Relaxed point defects in Zr2TaC3 (I4/mmm)

Each is one defect in a periodic cell, named by the atoms that it adds and removes. Nearby atoms may have rearranged, and its site needn't be the most stable one. Unless it was free, the lattice is the bulk crystal's, which may come from another functional.

N in place of one C atom (C26NTa9Zr18), relaxed in PBEsol:
54
Lattice="-4.8681 -4.8681 -6.8678 -4.8681 4.8681 -6.8678 4.8681 4.8681 -6.8678" pbc="T T T"
Zr -4.868 1.622 -16.007
Zr -1.625 1.625 -16.017
C -3.248 3.248 -15.964
Zr -1.622 4.868 -16.007
C -4.868 1.625 -13.734
C -1.618 1.618 -13.736
Ta -3.247 3.247 -13.729
C -1.625 4.868 -13.734
C -6.501 0 -11.512
C -3.235 0 -11.512
N 0 0 -11.505
Zr -4.868 1.624 -11.461
Zr -1.618 1.618 -11.459
C -3.237 3.237 -11.512
C 0 3.235 -11.512
Zr -1.624 4.868 -11.461
C 0 6.501 -11.512
Zr -3.243 -3.243 -9.15
C -4.868 -1.624 -9.092
C -1.62 -1.62 -9.096
Zr -3.246 0 -9.139
Zr 0 0 -9.123
C -4.868 1.624 -9.092
C -1.62 1.62 -9.096
C 1.62 1.62 -9.096
Zr -3.243 3.243 -9.15
Zr 0 3.246 -9.139
Zr 3.243 3.243 -9.15
C -1.624 4.868 -9.092
C 1.624 4.868 -9.092
C -3.25 -3.25 -6.868
Ta -4.868 -1.625 -6.869
Ta -1.621 -1.621 -6.861
C -3.243 0 -6.866
C 0 0 -6.872
Ta -4.868 1.625 -6.869
Ta -1.621 1.621 -6.861
Ta 1.621 1.621 -6.861
C 0 3.243 -6.866
C -3.25 3.25 -6.868
C 3.25 3.25 -6.868
Ta -1.625 4.868 -6.869
Ta 1.625 4.868 -6.869
Zr -3.25 -3.25 -4.591
C -1.631 -1.631 -4.644
Zr -3.244 0 -4.593
Zr 0 0 -4.594
C -1.631 1.631 -4.644
C 1.631 1.631 -4.644
Zr -3.25 3.25 -4.591
Zr 0 3.244 -4.593
Zr 3.25 3.25 -4.591
C 0 0 -2.203
Ta 0 0 -0.049
